Relaxed point defects in Bi2O2S (Pnnm)

Each is one defect in a periodic cell, named by the atoms that it adds and removes. Nearby atoms may have rearranged, and its site needn't be the most stable one. Unless it was free, the lattice is the bulk crystal's, which may come from another functional.

Ge in place of one Bi atom (Bi31GeO32S16, charge -1), loosely relaxed in r2SCAN:
80
Lattice="-7.8404 0 7.6979 -7.8404 0 -7.6979 0 -11.9647 0" pbc="T T T"
O -7.545 -9 -5.854
Bi -9.383 -10.254 -5.782
O -8.13 -3.032 -5.786
Bi -6.307 -1.779 -5.794
S -5.857 -5.874 -5.681
S -7.819 -11.907 -3.852
O -9.493 -8.951 -3.866
O -5.588 -8.952 -3.874
Bi -7.401 -7.7 -3.908
Bi -4.374 -4.321 -3.879
Bi -11.342 -7.724 -3.809
Bi -8.261 -4.252 -3.848
O -10.072 -2.967 -3.848
O -6.185 -3.002 -3.834
Bi -13.318 -10.26 -1.915
Bi -9.333 -10.232 -1.931
Bi -5.471 -10.228 -1.915
O -11.473 -8.998 -1.914
O -3.621 -8.978 -1.925
O -7.535 -8.942 -1.935
S -9.84 -5.975 -1.927
S -5.932 -5.957 -1.949
S -2.052 -5.878 -1.929
O -12.053 -2.969 -1.928
O -8.134 -2.955 -1.921
O -4.228 -2.943 -1.888
Bi -2.341 -1.782 -1.899
Bi -10.227 -1.722 -1.945
Bi -6.259 -1.734 -1.932
S -11.774 -11.949 -0.005
S -3.904 -11.901 -0.001
S -7.787 -11.845 -0.001
O -13.483 -8.977 0.001
O -1.645 -8.978 -0.001
O -9.507 -8.928 -0.002
O -5.579 -8.922 -0.003
Ge -15.245 -8.011 0.011
Bi -11.38 -7.723 0.01
Bi -7.428 -7.686 0.008
Bi -3.449 -7.716 0.009
Bi -0.435 -4.458 -0.008
Bi -12.141 -4.269 -0.011
Bi -8.242 -4.209 -0.007
Bi -4.312 -4.245 -0.009
O -2.235 -3.072 0.003
O -14 -3.04 0.003
O -10.099 -2.98 0
O -6.198 -2.986 -0.002
S -0.008 -0.036 -0.006
Bi -13.322 -10.264 1.907
Bi -9.337 -10.23 1.917
Bi -5.467 -10.223 1.901
O -11.475 -8.998 1.92
O -3.619 -8.976 1.93
O -7.536 -8.943 1.941
S -9.853 -5.964 1.921
S -5.939 -5.943 1.942
S -2.059 -5.868 1.924
O -12.054 -2.971 1.921
O -8.136 -2.952 1.913
O -4.23 -2.939 1.878
Bi -2.342 -1.776 1.913
Bi -6.262 -1.734 1.942
Bi -10.233 -1.719 1.961
S -3.908 -11.961 3.834
S -7.814 -11.915 3.847
Bi -11.34 -7.726 3.833
Bi -8.258 -4.255 3.828
O -10.072 -2.97 3.849
O -6.185 -2.997 3.834
S -11.746 -11.962 3.859
O -9.492 -8.954 3.862
O -5.589 -8.953 3.869
Bi -7.405 -7.704 3.934
Bi -4.377 -4.319 3.857
S -5.843 -5.883 5.674
Bi -9.385 -10.254 5.773
O -8.132 -3.032 5.777
Bi -6.311 -1.786 5.812
O -7.544 -9.002 5.859

Ge in place of one Bi atom (Bi31GeO32S16, charge +1), loosely relaxed in r2SCAN:
80
Lattice="-7.8404 0 7.6979 -7.8404 0 -7.6979 0 -11.9647 0" pbc="T T T"
O -7.471 -9.271 -5.812
O -8.15 -3.076 -5.822
Bi -6.32 -1.819 -5.824
Bi -9.418 -10.331 -5.66
O -9.475 -8.98 -3.857
O -10.09 -2.976 -3.869
O -6.197 -3.035 -3.88
S -7.907 -0.026 -3.851
S -11.731 -11.91 -3.838
O -5.529 -8.985 -3.83
Bi -7.354 -7.787 -3.81
Bi -11.291 -7.723 -3.778
Bi -8.302 -4.281 -3.82
Bi -4.2 -4.194 -3.796
S -5.984 -6.001 -2.1
S -2.147 -5.821 -1.992
O -4.23 -2.948 -1.962
Bi -10.224 -1.693 -2.004
Bi -6.297 -1.746 -1.993
Bi -13.221 -10.279 -1.925
O -11.451 -8.992 -1.888
O -7.534 -8.987 -1.91
S -9.933 -5.908 -1.94
O -12.06 -2.959 -1.95
O -8.151 -2.988 -1.946
Bi -2.331 -1.674 -1.894
Bi -9.334 -10.258 -1.849
Bi -5.354 -10.236 -1.818
O -3.52 -8.986 -1.827
Bi -0.416 -4.406 -0.072
Bi -12.085 -4.222 -0.127
S -7.825 -11.872 -0.001
S -3.925 -11.915 0.008
O -9.482 -8.925 0.027
O -5.561 -8.889 0.02
Bi -7.414 -7.686 0
Bi -8.23 -4.213 -0.003
Bi -4.275 -4.204 -0.001
O -14.044 -3.078 -0.027
O -10.125 -3.003 -0.033
O -6.213 -2.963 -0.031
O -2.319 -3.009 -0.033
S -0.119 -0.162 -0.018
S -11.78 -0.034 -0.029
O -13.444 -9.147 0.096
Bi -11.347 -7.757 0.1
Bi -3.363 -7.64 0.098
O -1.403 -8.742 0.172
Ge -15.16 -8.388 0.24
S -14.412 -6.475 1.171
O -4.263 -2.909 1.844
Bi -5.465 -10.164 1.924
O -3.596 -8.962 1.929
O -7.503 -8.908 1.931
S -9.996 -5.951 1.897
S -6.043 -5.915 1.945
S -2.253 -5.753 1.911
O -12.08 -2.989 1.872
O -8.161 -2.907 1.876
Bi -2.308 -1.784 1.881
Bi -10.27 -1.703 1.873
Bi -6.252 -1.695 1.867
Bi -13.159 -10.39 2.04
Bi -9.279 -10.21 1.992
O -11.412 -9.022 1.977
Bi -4.404 -4.281 3.807
Bi -8.205 -4.179 3.811
O -10.136 -2.952 3.822
O -6.222 -2.928 3.793
S -11.685 -11.938 3.914
O -9.415 -8.915 3.931
O -5.573 -8.904 3.89
Bi -11.271 -7.73 3.946
Bi -7.299 -7.564 3.905
S -7.793 -11.797 3.951
S -5.97 -5.745 5.564
O -8.167 -2.953 5.713
Bi -9.26 -10.149 5.821
Bi -6.331 -1.725 5.809
O -7.456 -8.811 6.103

Ge in place of one Bi atom (Bi31GeO32S16, charge +3), loosely relaxed in r2SCAN:
80
Lattice="-7.8404 0 7.6979 -7.8404 0 -7.6979 0 -11.9647 0" pbc="T T T"
O -7.478 -9.06 -5.873
O -8.18 -2.997 -5.76
Bi -6.332 -1.781 -5.807
Bi -9.372 -10.288 -5.669
S -11.638 -11.906 -3.877
O -6.194 -3.008 -3.865
S -7.837 -11.925 -3.84
O -9.406 -8.92 -3.838
O -5.565 -8.946 -3.83
Bi -11.297 -7.726 -3.806
Bi -8.29 -4.211 -3.785
Bi -4.218 -4.184 -3.776
O -10.121 -2.964 -3.831
Bi -7.398 -7.749 -3.71
Bi -13.179 -10.353 -1.987
Bi -6.3 -1.707 -1.961
Bi -9.314 -10.246 -1.863
O -11.416 -9.024 -1.925
O -3.544 -8.98 -1.86
O -7.52 -8.92 -1.893
S -5.988 -5.955 -1.939
S -9.854 -5.942 -1.9
S -2.178 -5.797 -1.937
O -4.252 -2.952 -1.945
O -12.027 -2.923 -1.9
O -8.144 -2.947 -1.912
Bi -2.372 -1.665 -1.898
Bi -10.22 -1.628 -1.925
Bi -5.385 -10.223 -1.837
S -13.814 -6.032 -1.739
S -7.793 -11.86 0.021
S -3.897 -11.88 0.01
O -13.492 -9.266 -0.004
O -9.447 -8.921 0.024
O -5.539 -8.873 0.038
O -1.44 -8.883 0.031
Ge -15.235 -8.611 0.02
Bi -11.265 -7.738 0.03
Bi -3.36 -7.667 0.044
Bi -0.617 -4.273 -0.023
Bi -8.209 -4.203 0.003
Bi -4.357 -4.206 0.009
Bi -12.01 -4.133 -0.039
O -14.028 -3.067 0.012
O -10.087 -2.959 0.009
O -6.203 -2.938 0.02
O -2.418 -2.927 0.002
S -0.125 -0.114 0.009
S -11.709 -0.012 0.001
Bi -7.367 -7.638 0.068
S -14.44 -6.482 0.192
Bi -9.303 -10.253 1.924
Bi -5.412 -10.196 1.898
O -11.458 -8.985 1.944
O -3.539 -8.97 1.942
S -9.964 -5.967 1.904
S -2.168 -5.769 1.947
O -12.052 -2.942 1.911
O -8.158 -2.931 1.946
Bi -10.234 -1.668 1.945
Bi -2.337 -1.683 1.913
Bi -13.199 -10.335 2.02
O -7.509 -8.954 1.965
O -4.241 -2.932 1.969
Bi -6.306 -1.697 1.979
S -6.009 -5.941 2.055
Bi -8.237 -4.204 3.828
Bi -4.242 -4.179 3.784
S -11.685 -11.895 3.915
S -7.842 -11.904 3.871
O -9.449 -8.954 3.889
O -5.545 -8.94 3.873
Bi -11.281 -7.737 3.899
Bi -7.385 -7.743 3.869
O -10.147 -2.975 3.854
O -6.197 -3 3.887
Bi -9.382 -10.3 5.733
O -8.204 -2.938 5.74
O -7.503 -9.042 5.911
Bi -6.348 -1.761 5.851

Ge in place of one Bi atom (Bi31GeO32S16, atomic moments summing to 0.7 μB), loosely relaxed in r2SCAN:
80
Lattice="-7.8404 0 7.6979 -7.8404 0 -7.6979 0 -11.9647 0" pbc="T T T"
O -7.527 -9.013 -5.925
O -8.157 -3.011 -5.784
Bi -6.324 -1.755 -5.804
Bi -9.39 -10.261 -5.741
S -5.939 -5.874 -5.73
S -11.737 -11.915 -3.85
S -7.83 -11.901 -3.878
O -9.464 -8.956 -3.884
O -5.564 -8.942 -3.874
Bi -7.336 -7.652 -3.885
Bi -4.384 -4.295 -3.897
Bi -8.26 -4.249 -3.858
Bi -11.292 -7.719 -3.833
O -10.1 -2.979 -3.843
O -6.202 -2.991 -3.839
Bi -13.228 -10.289 -1.964
S -5.948 -5.976 -1.989
Bi -9.316 -10.223 -1.93
Bi -5.442 -10.211 -1.896
O -11.446 -8.989 -1.915
O -3.588 -8.976 -1.9
O -7.518 -8.941 -1.928
S -9.867 -5.974 -1.919
S -2.059 -5.891 -1.933
O -12.067 -2.967 -1.92
O -8.141 -2.958 -1.922
O -4.238 -2.976 -1.908
Bi -2.339 -1.784 -1.895
Bi -10.232 -1.725 -1.932
Bi -6.261 -1.743 -1.919
S -11.779 -11.949 -0.002
S -7.817 -11.879 -0.008
S -3.928 -11.911 -0.004
O -13.494 -8.995 -0.005
O -9.487 -8.92 -0.004
O -5.567 -8.909 -0.003
O -1.539 -8.904 -0.004
Ge -15.253 -8.299 0.002
Bi -11.346 -7.708 0.008
Bi -7.425 -7.69 0.006
Bi -3.406 -7.68 0.011
Bi -0.386 -4.455 -0.008
Bi -12.168 -4.257 -0.01
Bi -8.249 -4.22 -0.011
Bi -4.294 -4.234 -0.008
O -2.267 -3.066 0.001
O -14.032 -3.031 0.001
O -10.105 -2.994 0
O -6.194 -2.988 0.001
S -0.052 -0.096 -0.003
Bi -13.229 -10.285 1.947
Bi -9.317 -10.224 1.914
Bi -5.442 -10.211 1.885
O -11.444 -8.987 1.919
O -3.59 -8.975 1.905
O -7.52 -8.941 1.932
S -9.868 -5.969 1.918
S -2.064 -5.888 1.932
O -12.068 -2.965 1.911
O -8.141 -2.958 1.912
O -4.241 -2.973 1.901
Bi -2.343 -1.783 1.908
Bi -10.233 -1.724 1.949
Bi -6.267 -1.737 1.937
S -5.949 -5.973 1.99
S -11.742 -11.92 3.843
Bi -8.262 -4.25 3.835
O -10.101 -2.981 3.844
O -6.202 -2.993 3.841
S -7.832 -11.909 3.868
O -9.464 -8.956 3.877
O -5.565 -8.942 3.865
Bi -11.293 -7.72 3.852
Bi -7.34 -7.655 3.903
Bi -4.381 -4.29 3.871
Bi -9.391 -10.263 5.732
S -5.934 -5.881 5.732
O -8.156 -3.016 5.777
Bi -6.328 -1.754 5.817
O -7.527 -9.011 5.925

Ge in place of one Bi atom (Bi31GeO32S16, charge +2, atomic moments summing to 0.7 μB), loosely relaxed in r2SCAN:
80
Lattice="-7.8404 0 7.6979 -7.8404 0 -7.6979 0 -11.9647 0" pbc="T T T"
O -7.471 -9.195 -5.835
O -8.168 -3.045 -5.802
Bi -6.326 -1.807 -5.823
Bi -9.405 -10.306 -5.67
S -11.695 -11.917 -3.855
O -9.436 -8.943 -3.854
O -10.109 -2.988 -3.851
O -6.197 -3.025 -3.881
S -7.879 -0.014 -3.85
S -3.845 -11.922 -3.775
O -5.55 -8.98 -3.831
Bi -7.375 -7.781 -3.765
Bi -11.3 -7.72 -3.778
Bi -8.287 -4.269 -3.808
Bi -4.203 -4.19 -3.8
Bi -13.212 -10.323 -1.952
S -5.977 -5.993 -2.029
S -2.162 -5.829 -1.97
O -4.242 -2.959 -1.963
Bi -10.214 -1.66 -1.967
Bi -6.298 -1.732 -1.987
Bi -9.33 -10.245 -1.854
O -11.437 -9.02 -1.904
O -7.531 -8.938 -1.921
S -9.88 -5.931 -1.926
O -8.144 -2.982 -1.938
O -12.034 -2.939 -1.931
Bi -2.357 -1.673 -1.895
Bi -5.363 -10.237 -1.818
O -3.535 -8.985 -1.833
Bi -0.508 -4.35 -0.065
Bi -12.044 -4.179 -0.103
S -7.807 -11.86 0.007
S -3.913 -11.911 0.011
O -9.463 -8.926 0.026
O -5.557 -8.883 0.032
Bi -7.394 -7.654 0.038
Bi -8.217 -4.211 -0.002
Bi -4.308 -4.206 -0.005
O -14.039 -3.082 -0.013
O -10.097 -2.98 -0.012
O -2.378 -2.975 -0.013
O -6.203 -2.95 -0.004
S -0.124 -0.148 -0.004
S -11.739 -0.032 -0.012
O -13.467 -9.207 0.054
O -1.416 -8.793 0.118
Ge -15.192 -8.473 0.145
Bi -11.334 -7.771 0.067
Bi -3.366 -7.658 0.076
S -14.428 -6.472 0.769
Bi -5.446 -10.177 1.922
O -3.573 -8.966 1.939
S -10.001 -5.953 1.903
S -2.229 -5.754 1.944
O -12.066 -2.966 1.886
O -8.153 -2.924 1.916
O -4.255 -2.939 1.92
Bi -10.259 -1.684 1.903
Bi -6.27 -1.7 1.922
Bi -2.312 -1.742 1.894
Bi -13.183 -10.375 2.03
Bi -9.29 -10.226 1.963
O -11.438 -9.016 1.964
O -7.506 -8.919 1.96
S -6.028 -5.934 2.007
Bi -8.223 -4.201 3.814
Bi -4.299 -4.221 3.786
O -10.139 -2.976 3.831
O -6.206 -2.97 3.841
S -7.805 -11.836 3.917
O -9.43 -8.935 3.919
O -5.569 -8.93 3.888
Bi -11.278 -7.741 3.93
Bi -7.341 -7.642 3.907
S -5.907 -5.905 5.741
O -8.184 -2.956 5.723
Bi -9.312 -10.221 5.786
Bi -6.34 -1.751 5.826
O -7.479 -8.919 6.032

Ti in place of one Bi atom (Bi31O32S16Ti, charge +1), relaxed in r2SCAN:
80
Lattice="-7.8404 0 7.6979 -7.8404 0 -7.6979 0 -11.9647 0" pbc="T T T"
S -6.293 -6.206 -6.101
O -7.456 -8.972 -5.911
Bi -9.298 -10.177 -5.804
O -8.185 -3.011 -5.769
Bi -6.328 -1.782 -5.792
S -7.852 -11.91 -3.899
O -9.438 -8.946 -3.888
Bi -7.313 -7.666 -3.899
O -6.221 -3.005 -3.853
S -11.766 -11.923 -3.822
O -5.531 -8.949 -3.846
Bi -11.264 -7.724 -3.847
Bi -8.269 -4.234 -3.826
Bi -4.285 -4.232 -3.766
O -10.149 -2.991 -3.836
Bi -13.174 -10.319 -2.027
S -6.001 -5.922 -2.028
S -2.211 -5.791 -1.971
Bi -9.287 -10.242 -1.947
Bi -5.4 -10.197 -1.881
O -11.412 -9.017 -1.93
O -7.487 -8.987 -1.897
O -3.545 -8.969 -1.886
S -9.934 -5.948 -1.889
O -12.1 -2.997 -1.895
O -8.172 -2.957 -1.924
O -4.246 -2.956 -1.943
Bi -10.276 -1.723 -1.909
Bi -6.316 -1.715 -1.922
Bi -2.32 -1.72 -1.862
S -7.856 -11.957 -0.002
S -3.929 -11.949 -0.006
O -13.421 -9.025 -0.001
O -9.452 -8.936 -0.003
O -5.527 -8.893 -0.005
O -1.415 -8.697 -0.002
Ti -15.003 -8.126 0.004
Bi -11.279 -7.728 0.009
Bi -7.405 -7.72 0.001
Bi -3.372 -7.646 0.009
Bi -0.376 -4.412 -0.006
Bi -12.136 -4.255 -0.005
Bi -8.245 -4.233 -0.003
Bi -4.305 -4.217 -0.006
O -14.078 -3.087 0.004
O -10.134 -3.023 0.003
O -6.202 -2.962 0.001
O -2.339 -2.994 0
S -0.155 -0.169 -0.005
S -11.834 -0.06 0.001
Bi -9.282 -10.24 1.938
Bi -5.402 -10.195 1.868
O -11.408 -9.022 1.933
O -7.485 -8.983 1.897
O -3.548 -8.968 1.887
S -9.937 -5.939 1.887
O -12.101 -2.993 1.893
O -8.17 -2.953 1.919
O -4.247 -2.957 1.936
Bi -10.279 -1.72 1.921
Bi -6.315 -1.713 1.941
Bi -2.318 -1.728 1.88
Bi -13.173 -10.32 2.01
S -6.01 -5.914 2.026
S -2.221 -5.79 1.968
S -11.778 -11.934 3.816
O -5.535 -8.948 3.837
Bi -8.266 -4.231 3.81
Bi -4.294 -4.235 3.75
O -10.147 -2.992 3.839
S -7.839 -11.903 3.893
O -9.435 -8.944 3.882
Bi -11.267 -7.725 3.859
Bi -7.316 -7.663 3.905
O -6.22 -3.004 3.858
Bi -9.291 -10.174 5.799
O -8.182 -3.013 5.766
Bi -6.331 -1.777 5.815
O -7.453 -8.958 5.912
S -6.287 -6.193 6.093

Ti in place of one Bi atom (Bi31O32S16Ti, charge -1), relaxed in r2SCAN:
80
Lattice="-7.8404 0 7.6979 -7.8404 0 -7.6979 0 -11.9647 0" pbc="T T T"
O -7.695 -9.029 -5.853
Bi -6.263 -1.723 -5.845
S -5.944 -5.873 -5.686
O -8.074 -2.898 -5.668
Bi -9.544 -10.28 -5.637
O -9.589 -8.936 -3.851
O -5.653 -8.922 -3.874
Bi -7.447 -7.672 -3.852
Bi -8.083 -4.183 -3.9
Bi -4.199 -4.211 -3.866
S -7.92 -11.89 -3.802
Bi -11.41 -7.67 -3.819
O -10.044 -2.973 -3.844
O -6.103 -2.975 -3.824
Bi -13.265 -10.27 -1.964
S -6.005 -5.994 -1.966
S -2.17 -5.866 -1.966
O -11.959 -2.929 -1.952
Bi -10.087 -1.689 -1.981
Bi -9.413 -10.196 -1.887
Bi -5.552 -10.214 -1.912
O -11.533 -8.95 -1.912
O -3.685 -8.974 -1.931
O -7.603 -8.924 -1.928
S -9.923 -5.987 -1.892
O -4.173 -2.963 -1.934
O -8.072 -2.927 -1.925
Bi -6.129 -1.725 -1.912
Bi -2.152 -1.779 -1.833
S -11.768 -11.853 0.005
S -4.059 -11.897 -0.002
S -7.865 -11.849 -0.001
O -13.626 -8.993 -0.001
O -1.688 -9.001 -0.001
O -9.569 -8.867 -0.002
O -5.641 -8.902 -0.003
Ti -15.448 -8.481 0.001
Bi -3.533 -7.736 0.011
Bi -11.375 -7.607 0.008
Bi -7.46 -7.612 0.003
Bi -0.058 -5.598 -0.004
Bi -8.137 -4.168 -0.005
Bi -4.111 -4.212 -0.009
Bi -12.031 -4.127 -0.011
O -6.126 -2.964 0.002
O -2.306 -2.953 0.002
O -13.829 -2.883 0.002
O -10.028 -2.921 0.001
S -0.132 -0.185 -0.001
Bi -2.154 -1.783 1.844
Bi -13.261 -10.269 1.94
Bi -9.415 -10.192 1.872
Bi -5.553 -10.218 1.89
O -3.687 -8.977 1.93
O -11.53 -8.946 1.912
O -7.603 -8.922 1.929
S -9.924 -5.985 1.889
O -4.17 -2.962 1.932
O -11.963 -2.926 1.949
O -8.071 -2.925 1.924
Bi -6.128 -1.725 1.928
S -6.001 -5.995 1.965
S -2.164 -5.878 1.963
Bi -10.094 -1.684 1.99
S -7.916 -11.891 3.802
S -11.771 -11.833 3.836
O -9.587 -8.931 3.847
Bi -11.413 -7.668 3.837
O -10.048 -2.973 3.844
O -6.102 -2.976 3.826
S -3.935 -11.835 3.861
O -5.655 -8.925 3.87
Bi -7.445 -7.672 3.857
Bi -8.086 -4.178 3.888
Bi -4.203 -4.213 3.854
Bi -9.544 -10.275 5.625
S -5.932 -5.867 5.685
O -8.075 -2.89 5.659
O -7.696 -9.017 5.851
Bi -6.268 -1.718 5.859

Ti in place of one Bi atom (Bi31O32S16Ti, charge +2, atomic moments summing to 0.7 μB), loosely relaxed in r2SCAN:
80
Lattice="-7.8404 0 7.6979 -7.8404 0 -7.6979 0 -11.9647 0" pbc="T T T"
O -7.466 -9.022 -5.883
Bi -9.309 -10.227 -5.79
O -8.18 -3.002 -5.767
Bi -6.321 -1.781 -5.8
S -11.74 -11.92 -3.854
S -7.86 -11.91 -3.886
O -5.542 -8.958 -3.853
O -9.417 -8.918 -3.888
Bi -11.272 -7.726 -3.855
Bi -7.366 -7.744 -3.856
O -6.213 -3.003 -3.864
Bi -8.262 -4.231 -3.814
Bi -4.247 -4.213 -3.761
O -10.14 -2.989 -3.841
Bi -13.174 -10.334 -2.022
S -6.026 -5.915 -2.005
S -2.242 -5.779 -1.966
Bi -9.294 -10.237 -1.921
Bi -5.385 -10.209 -1.878
O -11.416 -9.018 -1.935
O -3.546 -8.977 -1.895
O -7.504 -8.936 -1.947
S -9.95 -5.939 -1.902
O -12.077 -2.969 -1.903
O -8.163 -2.95 -1.935
O -4.247 -2.947 -1.947
Bi -10.26 -1.688 -1.923
Bi -6.299 -1.712 -1.942
Bi -2.319 -1.712 -1.87
S -14.179 -6.252 -1.361
S -7.825 -11.885 -0.003
S -3.924 -11.926 -0.007
O -13.444 -9.103 -0.003
O -9.434 -8.921 -0.001
O -5.549 -8.889 -0.004
O -1.419 -8.756 -0.004
Ti -15.058 -8.23 0.001
Bi -11.286 -7.746 0.008
Bi -7.375 -7.661 0.006
Bi -3.359 -7.667 0.01
Bi -0.432 -4.368 -0.009
Bi -12.068 -4.192 -0.003
Bi -8.217 -4.209 -0.007
Bi -4.319 -4.221 -0.007
O -14.062 -3.072 0.004
O -10.11 -2.984 0.002
O -2.349 -2.983 -0.001
O -6.209 -2.945 0.001
S -0.164 -0.144 -0.002
S -11.779 -0.048 0.001
S -14.167 -6.266 1.352
Bi -9.289 -10.236 1.915
Bi -5.387 -10.207 1.867
O -11.413 -9.021 1.939
O -3.548 -8.977 1.895
O -7.501 -8.935 1.949
S -9.954 -5.933 1.896
O -12.077 -2.967 1.899
O -8.161 -2.948 1.928
O -4.248 -2.948 1.941
Bi -10.261 -1.686 1.935
Bi -2.317 -1.72 1.882
Bi -13.175 -10.331 2.005
S -6.029 -5.912 2.007
S -2.243 -5.785 1.967
Bi -6.3 -1.71 1.962
Bi -4.256 -4.215 3.747
S -11.754 -11.934 3.847
O -5.544 -8.96 3.845
Bi -8.259 -4.233 3.795
O -10.137 -2.991 3.843
S -7.853 -11.91 3.876
O -9.416 -8.917 3.883
Bi -11.276 -7.727 3.865
Bi -7.366 -7.745 3.867
O -6.212 -3.003 3.867
Bi -9.305 -10.226 5.789
O -8.176 -3.005 5.763
Bi -6.324 -1.776 5.822
O -7.464 -9.015 5.883

C in place of one Bi atom (Bi31CO32S16, charge -1), loosely relaxed in r2SCAN:
80
Lattice="-7.8404 0 7.6979 -7.8404 0 -7.6979 0 -11.9647 0" pbc="T T T"
Bi -9.365 -10.267 -5.834
O -8.097 -3.034 -5.754
Bi -6.242 -1.784 -5.8
O -7.542 -9.203 -5.556
S -5.938 -5.724 -5.625
S -4.053 -11.907 -3.911
Bi -7.514 -7.799 -3.943
Bi -8.124 -4.264 -3.88
Bi -4.307 -4.279 -3.851
O -5.559 -8.952 -3.828
O -9.584 -8.948 -3.817
Bi -11.42 -7.744 -3.817
O -10.039 -2.997 -3.838
O -6.147 -2.981 -3.818
S -7.938 -0.071 -3.751
Bi -13.263 -10.356 -2.118
O -7.549 -8.98 -1.951
Bi -9.355 -10.253 -1.932
Bi -5.452 -10.215 -1.884
O -3.624 -8.958 -1.943
O -11.589 -8.949 -1.881
S -9.839 -6.02 -1.87
S -5.925 -5.873 -1.88
O -12.028 -2.961 -1.937
O -8.102 -2.957 -1.901
O -4.188 -2.949 -1.906
Bi -10.116 -1.754 -1.931
Bi -2.226 -1.845 -1.854
Bi -6.208 -1.715 -1.91
S -3.996 -11.961 -0.02
S -11.834 -11.947 -0.016
S -7.863 -11.884 -0.013
O -1.684 -9.072 -0.016
O -9.479 -8.896 -0.015
O -5.562 -8.901 -0.015
O -14.087 -8.281 -0.012
Bi -7.378 -7.662 -0.011
Bi -3.357 -7.725 -0.007
Bi -11.155 -7.546 -0.012
C -14.842 -7.416 -0.009
Bi -0.4 -4.634 -0.009
Bi -4.35 -4.298 -0.001
Bi -12.14 -4.234 -0.001
Bi -8.163 -4.22 -0.003
O -2.158 -3.097 0.006
O -13.964 -2.991 0.005
O -10.067 -2.993 0.001
O -6.168 -2.991 0.002
S -0.122 -0.114 -0.006
Bi -5.445 -10.216 1.842
Bi -9.358 -10.251 1.885
O -11.582 -8.951 1.866
O -7.551 -8.983 1.931
O -3.623 -8.956 1.92
S -9.834 -6.018 1.863
S -5.919 -5.872 1.873
S -1.977 -5.905 1.936
O -12.028 -2.962 1.936
O -8.101 -2.957 1.898
O -4.187 -2.95 1.902
Bi -2.225 -1.846 1.882
Bi -6.213 -1.709 1.941
Bi -10.112 -1.756 1.958
Bi -13.258 -10.356 2.074
S -7.945 -0.081 3.73
O -9.582 -8.95 3.792
O -5.559 -8.953 3.796
Bi -11.418 -7.743 3.798
Bi -4.31 -4.275 3.844
O -10.037 -2.995 3.843
O -6.147 -2.976 3.825
S -4.043 -11.906 3.874
Bi -7.517 -7.802 3.919
Bi -8.121 -4.263 3.877
O -7.544 -9.204 5.531
S -5.934 -5.723 5.622
Bi -9.374 -10.26 5.796
S -9.818 -5.898 5.752
O -8.097 -3.036 5.756
Bi -6.244 -1.779 5.833

C in place of one Bi atom (Bi31CO32S16, charge +1), loosely relaxed in r2SCAN:
80
Lattice="-7.8404 0 7.6979 -7.8404 0 -7.6979 0 -11.9647 0" pbc="T T T"
O -7.541 -9.117 -6.543
Bi -9.655 -10.179 -5.913
S -6.074 -5.742 -5.821
O -8.145 -3.041 -5.774
Bi -6.346 -1.748 -5.818
O -9.453 -8.917 -4.014
S -7.774 -11.941 -3.865
S -11.677 -11.822 -3.876
O -5.65 -8.944 -3.941
Bi -11.259 -7.643 -3.856
Bi -7.314 -7.568 -3.859
Bi -8.198 -4.219 -3.866
Bi -4.302 -4.205 -3.857
O -10.079 -2.978 -3.829
O -6.187 -2.969 -3.837
Bi -13.09 -10.389 -2.097
S -6.021 -6.018 -2.078
Bi -9.316 -10.223 -2.035
O -7.566 -8.869 -1.972
O -3.74 -8.927 -1.969
S -2.179 -5.888 -1.981
Bi -5.578 -10.176 -1.919
O -11.387 -9.029 -1.948
S -9.858 -6.048 -1.863
O -4.214 -2.965 -1.925
O -12.017 -2.939 -1.904
O -8.112 -2.944 -1.913
Bi -10.17 -1.718 -1.915
Bi -6.264 -1.699 -1.928
Bi -2.232 -1.784 -1.841
S -7.798 -11.848 -0.01
S -3.87 -11.774 -0.015
C -14.818 -9.061 -0.005
O -13.516 -9.04 -0.007
O -9.447 -8.96 -0.005
O -5.678 -8.913 -0.009
O -2.016 -8.938 -0.008
Bi -11.223 -7.686 -0.001
Bi -7.535 -7.657 -0.002
Bi -3.648 -7.595 0.006
Bi -0.083 -4.669 0.018
Bi -12.106 -4.239 0
Bi -8.161 -4.164 0.006
Bi -4.21 -4.159 0.008
O -14.026 -3.086 0.008
O -10.038 -2.964 0.006
O -6.169 -2.966 0.007
O -2.316 -3.02 0.007
S -0.224 -0.339 -0.004
S -11.776 -0.018 -0.001
Bi -5.577 -10.179 1.888
O -11.383 -9.031 1.937
S -9.867 -6.039 1.85
O -4.212 -2.963 1.934
O -12.025 -2.936 1.911
O -8.111 -2.939 1.918
Bi -2.232 -1.79 1.872
Bi -10.178 -1.714 1.939
Bi -9.321 -10.218 2.006
O -7.565 -8.869 1.963
O -3.743 -8.924 1.957
S -2.184 -5.891 1.957
Bi -6.266 -1.693 1.967
Bi -13.087 -10.39 2.072
S -6.026 -6.018 2.078
O -10.085 -2.98 3.837
O -6.184 -2.97 3.85
S -7.775 -11.961 3.86
S -11.7 -11.834 3.857
O -5.652 -8.949 3.918
Bi -11.258 -7.641 3.866
Bi -7.315 -7.572 3.86
Bi -8.199 -4.218 3.879
Bi -4.313 -4.207 3.87
O -9.452 -8.918 3.997
S -6.061 -5.74 5.811
O -8.149 -3.034 5.777
Bi -9.651 -10.177 5.897
Bi -6.36 -1.74 5.853
O -7.539 -9.122 6.528
